Relaxed structures: amorphous SiO2/HfO2 with an oxide layer of 75% Cs and 25% Ac

Each slab has the added oxide between SiO2 below and HfO2 above. Learned potentials melted, quenched and relaxed it. DFT then relaxed only its middle, for up to 12 steps.

A slab (Ac2Cs6Hf24O102Si24), relaxed in r2SCAN:
158
Lattice="10.5 0 0 0 10.5 0 0 0 31" pbc="T T F"
O 1.498 8.148 5.473
O 4.139 8.991 5.603
O 9.318 9.075 5.575
O 6.758 9.815 5.842
O 3.448 6.298 5.893
Si 2.994 7.885 6.076
Si 0.307 8.926 6.264
O 0.81 10.486 6.367
Si 5.265 9.789 6.529
Si 8.231 9.89 6.501
O 5.073 0.924 6.703
O 8.931 0.849 6.892
O 4.364 3.748 6.933
O 0.397 2.699 7.145
Si 3.603 5.219 7.154
Si 0.012 1.104 7.256
Si 4.455 2.186 7.54
O 2.082 4.79 7.584
O 2.952 1.601 7.739
O 2.825 8.132 7.684
O 10.45 8.149 7.682
O 5.263 8.869 7.906
O 8.076 9.159 7.934
Si 1.056 3.74 8.254
O 4.382 6.175 8.261
O 8.307 6.559 8.353
Si 4.171 7.804 8.542
Si 9.045 8.014 8.512
O 0.596 0.721 8.754
O 5.297 2.321 8.939
Si 2.056 1.378 9.072
O 6.665 4.502 9.054
O 10.365 4.466 9.06
O 1.795 2.935 9.46
Si 7.571 5.734 9.52
Si 5.862 3.446 9.975
O 4.096 8.437 9.979
O 9.223 8.275 10.065
O 6.609 6.826 10.273
O 2.672 0.639 10.382
O 4.622 4.189 10.739
Si 9.939 4.319 10.696
O 8.59 5.212 10.656
O 6.841 2.768 10.973
O 9.646 2.832 11.341
Ac 6.95 0.527 11.376
O 3.708 6.533 11.533
Si 4.092 8.084 11.531
Si 9.288 8.396 11.675
Si 3.203 0.287 11.913
O 0.39 5.016 11.855
Si 6.679 7.006 11.886
Si 4.505 5.2 11.976
O 0.314 7.937 11.996
O 4.71 0.729 12.11
O 5.619 8.254 12.163
O 3.099 9.144 12.178
O 8.847 9.821 12.161
O 8.159 7.359 12.36
O 5.988 5.682 12.54
Si 9.292 2.432 12.94
O 2.281 0.785 13.143
O 7.858 1.806 13.227
O 3.658 4.63 13.2
O 10.351 1.327 13.47
Si 0.119 5.005 13.489
Si 0.85 7.729 13.508
O 9.485 3.877 13.756
O 2.293 7.005 13.782
O 10.303 6.54 14.047
Si 1.022 0.413 14.107
O 0.779 9.223 14.162
Si 2.817 5.491 14.34
O 1.427 4.608 14.373
Cs 5.509 2.884 14.769
Cs 4.381 8.827 15.454
O 1.153 0.764 15.646
O 3.671 5.665 15.634
Cs 8.577 10.372 15.811
O 4.627 0.984 16.808
Cs 1.339 6.484 17.298
Cs 6.182 6.226 17.474
Ac 2.353 0.592 17.719
O 2.987 8.865 18.003
O 6.673 9.538 18.014
Hf 5.827 0.828 18.297
O 7.073 2.399 18.319
Cs 10 3.286 18.463
O 1.897 2.094 19.527
O 7.995 4.847 19.628
O 4.761 2.224 19.652
O 1.752 4.861 19.693
O 8.48 7.576 19.691
O 4.873 4.794 19.785
O 1.278 7.552 19.847
O 4.984 7.626 19.779
O 1.251 10.074 19.791
O 4.858 10.204 19.771
O 8.516 10.123 19.905
Hf 6.526 3.56 20.002
Hf 3.134 8.637 20.026
Hf 6.76 8.759 20.075
Hf 3.16 3.538 20.243
Hf 10.127 8.697 20.329
O 10.09 1.944 21.097
O 6.779 1.959 21.228
Hf 1.361 0.977 21.281
Hf 1.332 6.018 21.32
Hf 8.434 5.991 21.287
Hf 4.818 0.896 21.412
Hf 8.501 0.869 21.444
Hf 4.945 6.192 21.353
O 3.152 7.187 21.482
O 6.731 7.22 21.511
O 3.144 2.067 21.718
O 10.084 7.277 21.686
O 3.169 9.992 21.694
O 6.607 4.671 21.81
O 10.136 4.804 21.778
O 6.591 9.954 21.77
O 3.164 4.725 21.866
O 10.194 9.999 21.888
O 1.404 0.625 23.475
O 4.889 0.617 23.469
O 8.409 0.619 23.474
O 1.406 5.874 23.47
O 4.905 5.87 23.473
O 8.387 5.873 23.474
O 4.898 3.341 23.656
O 8.394 3.347 23.662
O 1.399 3.351 23.672
O 1.404 8.597 23.662
O 4.902 8.593 23.664
O 8.406 8.597 23.672
Hf 3.152 4.464 23.953
Hf 6.644 4.466 23.957
Hf 10.146 4.462 23.955
Hf 3.153 9.714 23.955
Hf 6.652 9.708 23.953
Hf 10.156 9.716 23.961
Hf 1.4 1.878 25.058
Hf 4.896 1.877 25.05
Hf 8.397 1.88 25.053
Hf 1.404 7.13 25.052
Hf 4.901 7.126 25.057
Hf 8.4 7.126 25.059
O 3.148 0.586 25.43
O 6.647 0.586 25.417
O 10.154 0.588 25.432
O 3.154 5.837 25.424
O 6.646 5.834 25.435
O 10.149 5.837 25.421
O 3.154 3.028 25.481
O 6.644 3.027 25.481
O 10.142 3.027 25.48
O 3.151 8.279 25.483
O 6.651 8.276 25.484
O 10.156 8.276 25.484

A slab (Ac2Cs6Hf24O102Si24), relaxed in r2SCAN:
158
Lattice="10.5 0 0 0 10.5 0 0 0 31" pbc="T T F"
O 9.98 6.447 5.476
O 8.835 9.25 5.497
O 1.002 4.284 5.823
O 8.344 1.584 5.904
Si 9.176 7.733 6.115
O 3.7 4.014 6.24
O 8.813 4.104 6.218
O 4.013 0.08 6.278
O 2.123 1.965 6.343
Si 10.143 5.045 6.317
O 7.734 7.048 6.307
O 5.351 8.254 6.271
Si 8.335 0.041 6.426
O 6.27 3.27 6.488
Si 2.203 3.553 6.648
Si 7.845 2.907 6.739
O 1.362 9.98 6.702
O 6.756 10.362 6.765
Si 2.582 0.539 6.93
O 5.545 5.747 6.858
Si 5.262 9.753 6.894
Si 6.294 7.138 6.988
Si 5.084 4.227 7.056
O 10.095 8.07 7.412
O 9.394 0.018 7.681
Si 0.196 9.522 7.767
O 10.331 5.324 7.919
O 1.98 3.914 8.236
O 7.871 2.614 8.354
O 2.798 0.661 8.53
O 6.611 7.559 8.535
O 4.989 9.603 8.481
O 4.756 4.007 8.626
Si 0.583 4.335 8.966
O 10.26 2.956 9.139
O 0.914 9.46 9.216
Si 5.991 8.755 9.463
Si 8.73 2.792 9.66
O 4.005 6.24 9.892
Si 2.281 10.397 9.894
O 7.312 9.555 10.04
Si 4.596 4.741 10.1
O 2.863 8.78 10.111
O 8.012 1.558 10.396
O 1.29 1.243 10.513
O 8.405 4.167 10.46
O 0.978 4.327 10.568
Cs 9.475 7.259 10.554
Si 3.714 7.609 10.837
O 5.282 8.213 10.785
O 5.982 4.618 10.993
Si 7.369 0.276 11.102
O 3.409 0.382 11.124
O 3.591 3.95 11.078
Si 1.026 2.689 11.218
Si 7.384 4.288 11.732
O 5.925 0.446 11.764
O 10.01 2.486 11.789
O 8.484 0.193 12.3
Si 4.404 0.741 12.286
O 3.222 7.324 12.294
O 1.904 2.914 12.586
O 7.602 2.871 12.642
Si 3.423 3.548 12.645
O 7.842 5.53 12.641
Si 8.915 1.755 12.698
O 4.464 2.287 12.848
Cs 1.379 9.184 13.239
O 4.049 0.057 13.736
Cs 5.68 8.196 13.729
O 3.62 4.515 13.89
O 9.313 1.675 14.235
Si 7.861 5.775 14.333
O 6.294 5.701 14.745
O 8.626 7.121 14.652
O 8.528 4.417 14.932
O 6.666 0.676 14.952
Hf 7.695 2.598 15.09
Hf 4.896 1.251 15.217
O 5.703 3.034 15.237
Cs 0.863 4.877 15.216
Hf 4.706 4.882 15.692
O 4.129 6.585 16.422
Cs 8.104 9.295 16.645
O 3.278 3.566 16.716
O 8.066 2.428 16.934
O 4.625 0.647 17.102
O 5.884 4.69 17.497
Cs 1.227 0.016 18.023
Si 2.538 3.63 18.162
O 1.06 3.013 18.259
Hf 7.324 3.558 18.345
Ac 4.896 6.647 18.645
O 2.562 5.183 18.716
Hf 4.753 1.074 19.016
O 8.399 4.987 19.2
O 3.44 2.718 19.302
O 8.405 2.106 19.459
O 5.98 2.674 19.548
O 7.116 7.698 19.568
O 10.001 8.457 19.575
O 2.976 7.703 19.758
O 3.528 10.375 19.84
Hf 8.965 6.806 19.944
O 6.214 10.463 20.044
O 0.156 5.793 20.344
Ac 10.271 3.359 20.412
Hf 2.117 6.015 20.567
O 4.277 5.392 20.804
Hf 7.231 1.593 20.971
Hf 3.917 3.562 21.197
Hf 6.859 8.87 21.188
O 1.997 4.034 21.29
Hf 3.082 9.046 21.254
O 1.34 10.287 21.262
Hf 10.202 9.296 21.428
O 8.433 10.292 21.392
O 5.031 8.26 21.661
O 5.215 2.129 21.833
O 1.59 7.648 21.845
O 8.631 7.615 21.76
O 8.654 2.468 21.944
O 3.381 3.653 23.462
O 6.885 3.657 23.464
O 10.382 3.654 23.459
O 3.396 8.907 23.469
O 6.891 8.908 23.474
O 10.387 8.903 23.471
O 3.387 1.131 23.659
O 6.888 1.134 23.666
O 10.387 1.13 23.653
O 3.387 6.383 23.657
O 6.887 6.384 23.664
O 10.387 6.383 23.657
Hf 1.636 2.248 23.944
Hf 8.638 2.249 23.947
Hf 5.136 2.249 23.95
Hf 1.638 7.499 23.952
Hf 5.139 7.5 23.956
Hf 8.639 7.503 23.957
Hf 3.383 4.913 25.043
Hf 6.886 4.914 25.048
Hf 10.385 4.912 25.042
Hf 10.389 10.167 25.049
Hf 3.388 10.165 25.051
Hf 6.889 10.166 25.055
O 1.634 3.623 25.412
O 5.134 3.623 25.417
O 8.636 3.625 25.416
O 1.641 8.874 25.421
O 5.139 8.876 25.426
O 8.639 8.876 25.429
O 1.635 0.816 25.475
O 5.135 0.816 25.48
O 8.642 0.817 25.477
O 1.636 6.063 25.473
O 5.133 6.063 25.479
O 8.638 6.064 25.477

A slab (Ac2Cs6Hf24O102Si24), relaxed in r2SCAN:
158
Lattice="10.5 0 0 0 10.5 0 0 0 30" pbc="T T F"
O 6.786 10.088 5.097
O 1.712 0.873 5.225
O 9.535 0.22 5.302
O 4.285 0.281 5.29
O 4.627 8.132 5.356
O 3.583 2.873 5.649
O 4.343 5.45 5.604
O 7.779 2.079 5.656
O 2.183 6.984 5.671
Si 5.308 9.598 5.707
Si 8.001 0.454 5.835
Si 3.167 1.306 5.857
Si 0.483 0.132 6.037
O 9.868 6.897 5.981
Si 3.774 6.914 6.068
O 8.024 4.979 6.248
O 0.832 9.074 6.31
Si 4.42 4.039 6.431
Si 0.841 7.464 6.459
Si 7.532 3.424 6.58
O 5.934 3.531 6.638
Si 8.569 6.41 6.87
O 7.524 7.674 7.112
O 5.565 9.463 7.304
O 7.997 10.326 7.364
O 0.487 0.898 7.483
O 3.092 1.121 7.463
O 3.866 6.94 7.712
O 8.294 2.97 7.931
O 3.903 4.361 7.946
Si 7.041 9.083 7.866
O 1.005 6.893 7.983
Si 1.804 0.98 8.428
O 9.058 6.115 8.381
Si 3.947 5.738 8.819
O 1.928 9.972 9.038
Si 10.429 6.648 9.173
O 7.043 8.838 9.434
Si 8.003 2.614 9.504
O 1.603 2.053 9.601
O 5.407 5.747 9.617
O 9.543 2.572 9.97
O 6.83 3.652 10.005
O 2.865 5.909 9.985
O 0.04 8.128 9.975
Cs 4.578 0.952 10.096
O 7.471 1.212 10.123
O 0.292 5.372 10.085
Si 1.12 9.353 10.313
Si 0.314 1.887 10.674
Si 5.892 4.715 10.823
O 0.381 0.237 10.933
Si 6.782 8.566 11.021
O 5.138 8.533 11.17
O 2.314 8.713 11.193
O 4.364 4.398 11.48
O 7.699 7.328 11.54
Si 0.335 4.707 11.573
Si 3.187 5.58 11.557
O 0.621 3.087 11.737
Si 7.356 0.959 11.81
O 7.311 9.823 11.861
O 6.772 5.123 12.101
Si 3.72 8.475 12.073
O 1.759 5.209 12.239
O 9.475 5.275 12.223
O 6.069 1.641 12.372
O 3.706 6.85 12.391
O 8.792 1.37 12.477
Si 8.04 6.056 12.587
O 3.663 9.437 13.297
Cs 3.425 2.278 13.486
Si 9.338 1.305 14.036
O 0.474 1.261 14.11
O 8.136 6.449 14.106
Cs 0.637 8.046 14.113
Cs 6.151 8.607 14.525
O 8.697 0.026 14.839
O 9.049 2.689 14.861
Hf 0.361 2.522 15.866
O 2.167 3.433 16.037
Cs 2.829 10.491 16.285
O 1.149 6.423 16.573
Ac 8.809 5.934 16.735
Cs 6.122 2.223 16.844
Hf 9.063 10.048 16.828
O 7.569 8.615 16.868
O 0.048 1.01 16.985
O 10.352 3.966 17.144
O 10.327 8.581 17.151
O 6.268 6.038 17.4
Hf 1.69 4.731 17.559
O 4.535 8.866 17.916
O 7.929 3.926 18.183
Hf 6.264 7.907 18.229
O 8.112 0.427 18.292
Hf 1.196 7.637 18.322
O 2.769 6.316 18.638
O 2.109 9.526 18.827
O 0.104 5.88 18.942
O 8.076 6.831 18.893
O 4.321 1.263 18.962
O 1.952 3.278 18.998
Hf 6.691 5.028 19.238
O 5.092 3.894 19.447
Hf 4.201 9.938 19.616
Ac 9.61 2.858 19.664
O 6.178 9.497 19.753
O 5.581 6.722 19.875
O 10.146 0.406 19.962
Hf 3.517 2.832 20.118
O 0.403 8.09 20.199
Hf 8.062 10.22 20.174
Hf 3.743 6.465 20.417
Hf 9.357 6.681 20.408
Hf 1.171 9.945 20.564
O 8.218 4.901 20.762
O 2.641 0.989 20.866
O 7.889 1.462 20.92
O 3.107 8.35 20.86
O 8.333 8.331 20.948
O 2.968 4.722 20.96
O 4.238 3.009 22.534
O 9.489 3.005 22.53
O 4.238 6.508 22.533
O 9.487 6.504 22.531
O 4.238 10.006 22.533
O 9.487 10.004 22.531
O 1.709 3.005 22.73
O 6.96 3.004 22.728
O 1.71 6.507 22.728
O 6.959 6.504 22.726
O 1.71 10.007 22.729
O 6.959 10.005 22.727
Hf 2.822 1.256 23.017
Hf 8.072 1.255 23.013
Hf 2.823 4.758 23.017
Hf 8.073 4.755 23.013
Hf 2.824 8.257 23.016
Hf 8.072 8.255 23.014
Hf 0.235 3.004 24.117
Hf 5.487 3.005 24.118
Hf 0.235 6.504 24.116
Hf 5.486 6.504 24.117
Hf 0.236 10.004 24.118
Hf 5.486 10.004 24.118
O 1.38 1.254 24.541
O 4.189 1.258 24.491
O 6.631 1.254 24.539
O 9.438 1.257 24.488
O 1.379 4.755 24.539
O 4.189 4.761 24.493
O 6.631 4.754 24.539
O 9.438 4.756 24.489
O 1.38 8.255 24.541
O 4.189 8.258 24.492
O 6.632 8.254 24.537
O 9.438 8.255 24.489

A slab (Ac2Cs6Hf24O102Si24), relaxed in r2SCAN:
158
Lattice="10.5 0 0 0 10.5 0 0 0 30" pbc="T T F"
O 7.659 10.104 5.146
O 9.969 1.146 5.243
O 10.209 9.089 5.155
O 5.078 9.391 5.22
O 5.818 1.536 5.26
O 4.571 6.675 5.336
O 2.568 8.235 5.356
O 1.618 2.688 5.506
Si 6.171 0 5.721
O 4.926 4.071 5.707
O 2.42 5.132 5.747
Si 9.177 10.267 5.676
Si 4.148 8.184 5.81
O 7.561 3.459 5.895
Si 1.2 8.951 5.87
O 1.77 10.483 5.881
Si 0.911 1.338 6.012
Si 6.017 2.934 6.099
Si 4.015 5.354 6.125
Si 1.333 4.062 6.34
O 10.188 4.301 6.347
Si 8.727 3.839 6.984
O 0.701 8.116 7.174
O 9.097 10.41 7.316
O 6.209 0.022 7.351
O 4.386 8.223 7.432
O 0.667 1.459 7.611
O 5.759 2.565 7.67
O 4.184 5.686 7.733
O 8.077 5.046 7.845
O 1.819 3.884 7.862
O 8.884 2.545 7.957
Si 9.695 1.157 8.202
Si 5.887 1.155 8.461
Si 4.749 7.035 8.493
O 6.361 6.863 8.703
Si 0.97 7.788 8.708
Si 7.797 6.22 8.908
O 8.538 7.664 8.97
O 2.486 7.585 9.069
O 4.51 1.028 9.334
Si 1.739 3.927 9.48
O 0.173 6.581 9.478
O 7.04 1.085 9.562
O 0.237 8.95 9.625
O 9.593 0.883 9.795
O 0.174 3.861 9.933
O 2.552 2.643 10.059
O 4.448 6.967 10.117
Si 9.659 7.786 10.131
O 2.488 5.164 10.187
O 8.269 5.442 10.303
Si 2.853 6.731 10.458
Si 8.243 1.404 10.561
Si 3.912 1.925 10.557
O 8.401 2.966 10.845
Si 9.37 4.261 10.832
O 5.066 2.923 11.175
O 9.199 7.862 11.623
O 3.421 0.977 11.804
O 2.347 7.251 11.841
O 8.024 0.603 11.944
O 9.742 4.729 12.307
Cs 0.751 10.052 12.296
Si 5.553 3.392 12.706
O 5.745 4.949 12.91
Ac 7.933 6.24 12.937
O 5.574 0.414 13.12
Cs 4.73 8.115 13.053
O 6.906 2.591 13.232
Si 7.126 0.955 13.284
Si 4.077 1.091 13.317
Cs 1.899 4.721 13.459
O 4.339 2.702 13.622
O 3.198 0.414 14.431
O 7.798 0.263 14.536
O 7.763 7.792 14.555
O 5.267 8.946 15.784
Hf 7.151 9.195 15.867
Cs 0.116 9.48 16.212
Cs 4.382 6.31 16.739
Ac 4.228 0.446 16.83
O 6.937 0.362 17.149
O 1.535 4.459 17.286
O 1.454 7.196 17.373
O 7.854 8.139 17.43
Cs 7.776 3.807 17.691
Si 0.851 5.785 17.891
O 2.566 1.88 17.951
O 2.634 9.621 17.994
O 9.812 5.718 18.351
O 5.343 1.828 18.845
O 6.207 6.033 19.01
O 5.67 9.181 19.02
Hf 6.871 0.499 19.119
O 0.387 2.223 19.121
O 0.371 9.387 19.092
Hf 2.027 3.525 19.154
Hf 7.269 7.745 19.244
Hf 1.738 0.565 19.333
Hf 1.993 8.012 19.299
O 1.515 5.781 19.436
O 8.213 1.746 19.749
O 3.859 4.24 19.717
O 3.736 7.283 20.012
O 8.039 9.574 20.03
O 2.805 1.954 20.454
Hf 10.114 5.687 20.539
O 8.829 7.267 20.456
O 2.787 9.655 20.464
Hf 4.718 2.415 20.633
O 8.836 4.237 20.578
Hf 5.032 5.708 20.551
Hf 9.737 2.466 20.732
Hf 4.658 9.105 20.742
Hf 9.819 9.154 20.758
O 0.345 0.505 21.141
O 5.663 0.496 21.085
O 0.855 3.947 21.094
O 0.792 7.633 21.09
O 5.91 3.984 21.22
O 6.008 7.544 21.193
O 4.743 2.261 22.821
O 9.993 2.259 22.817
O 4.746 5.76 22.82
O 9.998 5.762 22.819
O 4.746 9.263 22.821
O 9.996 9.264 22.82
O 2.021 2.261 23.019
O 7.272 2.26 23.016
O 2.025 5.759 23.017
O 7.274 5.761 23.014
O 2.024 9.261 23.017
O 7.273 9.261 23.023
Hf 0.91 0.51 23.302
Hf 6.161 0.51 23.306
Hf 0.911 4.011 23.303
Hf 6.16 4.01 23.303
Hf 0.913 7.51 23.303
Hf 6.162 7.51 23.305
Hf 3.496 2.26 24.408
Hf 8.748 2.259 24.404
Hf 3.498 5.759 24.407
Hf 8.747 5.759 24.404
Hf 3.498 9.261 24.406
Hf 8.75 9.259 24.408
O 2.353 0.511 24.83
O 4.794 0.512 24.779
O 7.604 0.512 24.832
O 10.046 0.511 24.776
O 2.352 4.011 24.832
O 4.793 4.009 24.777
O 7.602 4.011 24.827
O 10.043 4.01 24.774
O 2.354 7.511 24.829
O 4.795 7.509 24.777
O 7.604 7.508 24.831
O 10.045 7.512 24.775

A slab (Ac2Cs6Hf24O102Si24), relaxed in r2SCAN:
158
Lattice="10.5 0 0 0 10.5 0 0 0 31" pbc="T T F"
O 7.376 3.233 5.342
O 6.539 0.26 5.75
Si 7.037 1.801 6.127
O 9.09 5.178 6.242
O 6.461 5.6 6.296
Si 7.638 4.477 6.383
O 8.537 1.467 6.655
O 10.352 9.984 6.711
O 4.227 7.091 6.756
O 6.605 8.215 6.814
O 0.634 2.072 6.935
O 5.668 2.308 6.867
O 10.481 7.232 6.97
Si 6.073 9.755 6.966
Si 5.798 6.813 7.125
O 4.453 9.65 7.103
Si 9.944 0.983 7.241
O 2.06 8.692 7.237
O 3.15 3.108 7.332
O 0.946 4.693 7.344
Si 10.15 5.696 7.367
Si 0.469 8.68 7.487
Si 3.575 8.362 7.573
Si 1.544 3.213 7.673
O 7.687 3.846 7.881
Si 4.573 2.698 7.993
O 6.627 10.364 8.382
O 5.784 6.479 8.732
O 9.738 0.863 8.842
O 4.537 1.378 8.949
O 5.279 3.87 8.907
O 9.519 5.755 8.861
O 0.088 8.867 9.069
O 3.736 7.984 9.162
O 1.504 2.949 9.261
Si 6.876 3.673 9.265
Si 5.978 0.838 9.514
O 6.955 2.12 9.777
Si 4.749 6.942 9.861
Si 10.306 10.281 9.895
O 7.595 4.626 10.341
O 1.179 0.501 10.444
Si 8.927 5.582 10.369
O 3.985 5.688 10.529
Si 1.654 2.057 10.643
O 5.747 10.479 10.834
O 5.547 7.706 11.018
O 9.256 10.043 11.069
O 8.441 6.905 11.179
O 3.151 2.018 11.267
O 10.085 4.978 11.29
O 0.778 2.811 11.779
Si 3.629 5.325 12.064
O 2.031 5.201 12.159
Si 0.655 4.33 12.295
Si 5.852 0.095 12.435
O 4.301 3.953 12.603
Si 5.342 7.713 12.612
Si 8.961 10.151 12.696
Si 3.775 2.348 12.759
Si 8.295 7.187 12.782
O 7.382 0.084 12.899
O 5.175 1.475 12.907
O 4.158 6.627 12.953
O 5.056 9.265 13.039
O 9.005 8.566 13.161
O 6.726 7.224 13.259
Cs 1.843 9.172 13.302
O 9.983 0.482 13.504
O 8.868 6.022 13.712
O 0.289 4.419 13.864
O 2.879 2.092 14.011
Cs 6.84 3.792 14.754
Si 10.001 5.544 14.824
O 0.394 6.803 15.278
Cs 2.989 4.603 15.483
Cs 0.338 1.688 15.824
O 9.282 4.802 16.018
O 2.964 8.127 15.953
Cs 7.677 7.676 16.518
Cs 4.147 0.792 16.799
Hf 1.255 7.795 16.94
O 5.244 5.889 17.046
O 6.98 3.616 17.549
O 2.202 6.219 17.611
Hf 4.087 7.391 17.627
O 10.11 8.971 17.623
O 1.052 3.671 17.849
O 5.451 8.805 18.055
O 2.437 8.771 18.317
Ac 9.237 4.276 18.508
Hf 5.784 4.587 18.66
O 3.973 3.627 18.785
Hf 2.153 4.604 19.087
O 7.655 0.51 19.357
O 7.353 5.777 19.365
O 4.084 6.277 19.399
Hf 9.448 9.741 19.395
O 0.602 0.596 19.483
O 0.498 5.793 19.586
O 4.079 0.059 19.688
Hf 6.01 9.691 19.814
O 7.908 8.483 19.887
Hf 2.188 9.744 20.027
O 6.363 3.067 20.261
O 0.249 8.62 20.339
O 9.328 2.826 20.528
O 1.803 3.123 20.515
Hf 7.647 1.742 21.014
Ac 4.113 2.262 20.987
Hf 7.409 6.838 21.027
O 5.656 8.147 21.008
Hf 0.475 1.792 21.157
Hf 0.682 6.874 21.198
O 2.533 8.144 21.153
Hf 4.088 6.872 21.282
O 9.32 0.412 21.522
O 6.016 0.496 21.502
O 2.181 0.585 21.608
O 2.375 5.627 21.565
O 5.774 5.651 21.605
O 9.268 6.221 21.603
O 0.569 3.891 23.197
O 4.063 3.892 23.196
O 7.566 3.896 23.191
O 0.563 9.142 23.194
O 4.072 9.143 23.192
O 7.562 9.144 23.195
O 0.565 1.167 23.394
O 4.068 1.167 23.388
O 7.566 1.172 23.379
O 0.568 6.417 23.39
O 4.066 6.419 23.386
O 7.565 6.42 23.387
Hf 2.315 0.054 23.677
Hf 5.818 0.052 23.677
Hf 9.313 0.054 23.678
Hf 2.317 5.302 23.682
Hf 5.815 5.304 23.677
Hf 9.315 5.305 23.677
Hf 0.566 2.64 24.782
Hf 4.068 2.637 24.779
Hf 7.566 2.638 24.773
Hf 0.566 7.888 24.777
Hf 4.067 7.888 24.777
Hf 7.565 7.889 24.778
O 5.814 3.929 25.147
O 9.314 3.932 25.149
O 2.316 9.181 25.146
O 9.311 9.181 25.15
O 2.317 1.489 25.205
O 5.82 1.487 25.202
O 9.311 1.49 25.204
O 2.315 3.93 25.156
O 2.317 6.74 25.205
O 5.814 6.738 25.204
O 9.316 6.74 25.203
O 5.815 9.181 25.153

A slab (Ac2Cs6Hf24O102Si24), relaxed in r2SCAN:
158
Lattice="10.5 0 0 0 10.5 0 0 0 31" pbc="T T F"
O 6.931 1.698 5.479
O 6.355 4.455 5.709
O 7.755 9.486 5.703
O 8.863 3.273 5.828
O 6.727 7.056 5.978
Si 7.271 3.165 6.123
O 9.401 7.14 6.066
Si 6.895 0.259 6.281
O 0.881 2.665 6.316
O 5.298 10.439 6.283
O 4.234 6.1 6.393
Si 8.002 7.991 6.365
Si 5.842 5.8 6.524
O 1.516 6.285 6.532
O 3.029 1.208 6.901
O 3.01 3.944 6.923
Si 10.006 3.238 6.965
Si 2.876 5.554 7.117
Si 10.464 6.344 7.072
Si 2.219 2.569 7.235
O 10.113 4.796 7.411
Si 4.367 0.51 7.486
O 7.133 3.147 7.736
O 7.339 0.576 7.839
O 8.03 8.326 7.95
O 6.109 5.636 8.111
O 9.803 2.257 8.284
O 5.075 1.674 8.389
O 4.183 9.731 8.449
O 10.271 7.116 8.496
Si 6.678 1.872 8.606
O 2.779 5.827 8.717
O 1.797 2.549 8.815
Cs 1.324 9.834 9.067
Si 8.895 7.682 9.155
O 5.467 7.724 9.449
Si 6.273 6.335 9.56
Si 0.339 2.663 9.665
O 7.871 6.614 9.845
Si 4.828 9.128 9.844
O 0.636 4.297 9.904
Si 1.966 5.207 10.028
O 6.905 2.278 10.136
O 9.319 8.828 10.211
O 6.017 10.047 10.487
O 9.462 2.321 10.662
O 3.152 4.439 10.828
O 5.625 5.494 10.776
O 1.174 1.68 10.902
O 1.37 6.496 10.87
O 3.682 8.981 10.978
Si 4.533 4.633 11.641
Si 6.775 2.598 11.715
Si 10.341 1.583 11.809
Si 9.33 9.081 11.825
O 5.283 3.224 11.963
O 9.86 5.191 12.133
Si 6.493 10.104 12.054
O 9.991 0.017 12.17
Si 0.431 6.388 12.202
O 7.79 9.148 12.326
O 6.856 1.133 12.455
O 7.824 3.561 12.479
O 10.168 7.839 12.456
Si 3.7 9.213 12.644
O 5.312 9.525 12.977
O 10.22 2.567 13.108
Si 9.298 3.99 13.099
O 4.079 5.279 13.057
O 2.732 10.305 13.17
O 1.444 6.106 13.432
O 3.492 7.762 13.373
Si 3.042 6.275 13.874
O 9.317 4.488 14.59
Cs 3.058 2.195 14.814
Cs 1.236 8.973 15.238
O 3.011 6.014 15.412
Cs 8.153 1.847 15.568
Cs 5.957 7.71 15.68
Ac 0.374 5.276 16.403
O 10.192 0.145 16.97
O 7.633 9.684 17.022
O 2.335 0.132 17.347
O 1.363 2.968 17.368
O 9.025 4.353 17.547
O 10.075 7.627 17.739
O 5.123 9.231 18.034
Hf 9.266 9.344 18.117
Hf 0.864 1.188 18.195
O 1.667 5.518 18.401
O 5.038 1.306 18.533
O 8.058 1.594 18.46
Hf 6.65 0.049 18.577
Hf 3.589 10.135 18.781
Hf 8.67 3.416 19.15
Hf 2.114 3.791 19.226
Cs 5.56 6.444 19.437
O 4.035 3.818 19.492
O 2.455 1.486 19.634
O 10.364 10.318 19.623
O 0.107 2.72 19.735
O 2.767 8.412 19.659
O 7.584 9.055 19.729
O 6.86 3.889 19.816
Hf 5.495 2.575 20.08
Ac 0.58 6.844 20.061
O 6.608 0.799 20.615
O 9.342 4.933 20.581
O 4.199 10.308 20.802
O 1.55 4.681 20.948
Hf 10.264 0.416 21.618
Hf 3.061 1.262 21.587
Hf 3.213 8.643 21.591
Hf 6.892 9.634 21.592
Hf 10.445 3.756 21.688
O 1.745 10.155 21.833
O 9.119 2.14 21.92
O 4.771 2.309 21.95
O 5.238 8.212 21.979
O 8.812 9.634 22.043
O 1.359 2.213 22.1
O 1.72 7.449 22.073
O 3.377 0.812 23.691
O 6.88 0.812 23.69
O 10.375 0.806 23.688
O 3.371 6.061 23.689
O 6.878 6.063 23.686
O 10.38 6.056 23.687
O 3.378 3.337 23.879
O 6.877 3.338 23.877
O 10.377 3.332 23.883
O 3.377 8.587 23.88
O 6.877 8.589 23.878
O 10.379 8.583 23.88
Hf 1.627 2.218 24.172
Hf 5.127 2.221 24.172
Hf 8.626 2.219 24.173
Hf 1.626 7.467 24.173
Hf 5.125 7.473 24.169
Hf 8.626 7.47 24.167
Hf 3.377 4.805 25.271
Hf 6.877 4.806 25.268
Hf 10.377 4.804 25.271
Hf 3.377 10.054 25.272
Hf 6.878 10.055 25.271
Hf 10.377 10.052 25.271
O 1.625 0.844 25.643
O 5.127 0.846 25.642
O 8.627 0.846 25.647
O 1.624 6.094 25.648
O 5.125 6.096 25.639
O 8.626 6.097 25.639
O 1.628 3.653 25.698
O 5.128 3.656 25.697
O 8.624 3.656 25.698
O 1.627 8.903 25.699
O 5.128 8.904 25.699
O 8.626 8.904 25.694
